Relaxed structures: R-3m Bi2Se3(0001) on Fm-3m Na2Se(111)

4 cells of Bi2Se3(0001) on 3 of Na2Se(111), with [11-20] along [1-21]; the film is strained by −0.5% and −0.5% in the plane and +0.7% along its normal. The learned potential PET-MAD placed the film on the substrate, for up to three pairs of terminations. DFT then relaxed up to 6 Å on each side of the interface, with the rest of the substrate held and the rest of the film rigid, and the same atoms of each slab alone.

The interface (24 Bi, 30 Na and 51 Se atoms), relaxed in r2SCAN+rVV10:
105
Lattice="0 8.2494 0 -7.1441 -4.1247 0 0 0 60.48" pbc="T T F"
Na -4.758 -2.748 6.864
Na -7.14 1.377 6.864
Na -2.377 1.377 6.864
Se -7.138 -1.374 7.735
Se -4.756 2.751 7.735
Se -2.375 6.876 7.735
Na -7.134 -4.118 8.757
Na -4.753 0.006 8.757
Na -2.372 4.131 8.757
Na -2.387 -1.378 10.683
Na -4.768 2.747 10.683
Na -0.005 2.747 10.683
Se -4.763 0 11.659
Se 0 0 11.659
Se -2.381 4.125 11.659
Na -4.763 -2.75 12.631
Na -2.381 1.375 12.631
Na 0 5.5 12.631
Na -4.763 0 14.575
Na 0 0 14.575
Na -2.381 4.125 14.575
Se -4.763 -2.75 15.547
Se -2.381 1.375 15.547
Se 0 5.5 15.547
Na -2.381 -1.375 16.52
Na -4.763 2.75 16.52
Na 0 2.75 16.52
Na -4.763 -2.75 18.464
Na -2.381 1.375 18.464
Na 0 5.5 18.464
Se -2.381 -1.375 19.436
Se -4.763 2.75 19.436
Se 0 2.75 19.436
Na -7.14 -4.123 20.431
Na -4.762 -0.001 20.423
Na -2.381 4.125 20.425
Na -4.759 2.738 22.37
Na -0.01 2.754 22.371
Na -2.358 6.884 22.363
Se -4.755 0.004 23.363
Se -7.14 4.125 23.376
Se -2.371 4.124 23.369
Na -4.74 5.51 24.198
Na -2.376 1.355 24.344
Na -0.005 5.512 24.34
Se -5.34 0.941 26.983
Se -1.771 3.007 26.988
Se -5.356 5.057 27.049
Se -1.775 7.129 26.975
Bi -4.142 -1.136 28.571
Bi -0.618 0.959 28.571
Bi -4.146 2.99 28.583
Bi -0.553 5.089 28.599
Se -6.537 -1.114 30.513
Se -2.96 0.947 30.527
Se -6.531 2.996 30.519
Se -2.966 5.08 30.518
Bi -5.339 0.953 32.467
Bi -1.767 3.015 32.467
Bi -5.339 5.078 32.467
Bi -1.767 7.14 32.467
Se -4.149 -1.109 34.037
Se -0.577 0.953 34.037
Se -4.149 3.015 34.037
Se -0.577 5.078 34.037
Se -6.53 -1.109 36.803
Se -2.958 0.953 36.803
Se -6.53 3.015 36.803
Se -2.958 5.078 36.803
Bi -5.339 0.953 38.372
Bi -1.767 3.015 38.372
Bi -5.339 5.078 38.372
Bi -1.767 7.14 38.372
Se -4.149 -1.109 40.321
Se -0.577 0.953 40.321
Se -4.149 3.015 40.321
Se -0.577 5.078 40.321
Bi -6.53 -1.109 42.27
Bi -2.958 0.953 42.27
Bi -6.53 3.015 42.27
Bi -2.958 5.078 42.27
Se -5.339 0.953 43.84
Se -1.767 3.015 43.84
Se -5.339 5.078 43.84
Se -1.767 7.14 43.84
Se -4.149 -1.109 46.606
Se -0.577 0.953 46.606
Se -4.149 3.015 46.606
Se -0.577 5.078 46.606
Bi -6.53 -1.109 48.176
Bi -2.958 0.953 48.176
Bi -6.53 3.015 48.176
Bi -2.958 5.078 48.176
Se -5.336 0.951 50.104
Se -1.764 3.014 50.104
Se -5.336 5.076 50.104
Se -1.764 7.138 50.104
Bi -4.148 -1.111 52.049
Bi -0.576 0.951 52.049
Bi -4.148 3.013 52.049
Bi -0.576 5.076 52.049
Se -6.527 -1.113 53.601
Se -2.955 0.95 53.601
Se -6.527 3.012 53.601
Se -2.955 5.074 53.601

The strained slab of R-3m Bi2Se3(0001) alone (24 Bi and 36 Se atoms), relaxed in r2SCAN+rVV10:
60
Lattice="0 8.2494 0 -7.1441 -4.1247 0 0 0 40.32" pbc="T T F"
Se -5.337 0.949 6.88
Se -1.765 3.011 6.88
Se -5.337 5.074 6.88
Se -1.765 7.136 6.88
Bi -4.148 -1.114 8.432
Bi -0.576 0.948 8.432
Bi -4.148 3.011 8.432
Bi -0.576 5.073 8.432
Se -6.528 -1.118 10.376
Se -2.956 0.944 10.376
Se -6.528 3.007 10.376
Se -2.956 5.069 10.376
Bi -5.339 0.942 12.305
Bi -1.767 3.005 12.305
Bi -5.339 5.067 12.305
Bi -1.767 7.129 12.305
Se -4.149 -1.12 13.875
Se -0.577 0.942 13.875
Se -4.149 3.005 13.875
Se -0.577 5.067 13.875
Se -6.53 -1.12 16.641
Se -2.958 0.942 16.641
Se -6.53 3.005 16.641
Se -2.958 5.067 16.641
Bi -5.339 0.942 18.211
Bi -1.767 3.005 18.211
Bi -5.339 5.067 18.211
Bi -1.767 7.129 18.211
Se -4.149 -1.12 20.16
Se -0.577 0.942 20.16
Se -4.149 3.005 20.16
Se -0.577 5.067 20.16
Bi -6.53 -1.12 22.109
Bi -2.958 0.942 22.109
Bi -6.53 3.005 22.109
Bi -2.958 5.067 22.109
Se -5.339 0.942 23.679
Se -1.767 3.005 23.679
Se -5.339 5.067 23.679
Se -1.767 7.129 23.679
Se -4.149 -1.12 26.445
Se -0.577 0.942 26.445
Se -4.149 3.005 26.445
Se -0.577 5.067 26.445
Bi -6.53 -1.12 28.014
Bi -2.958 0.942 28.014
Bi -6.53 3.005 28.014
Bi -2.958 5.067 28.014
Se -5.336 0.94 29.942
Se -1.764 3.003 29.942
Se -5.336 5.065 29.942
Se -1.764 7.128 29.942
Bi -4.148 -1.122 31.888
Bi -0.576 0.94 31.888
Bi -4.148 3.003 31.888
Bi -0.576 5.065 31.888
Se -6.527 -1.123 33.44
Se -2.955 0.939 33.44
Se -6.527 3.001 33.44
Se -2.955 5.064 33.44
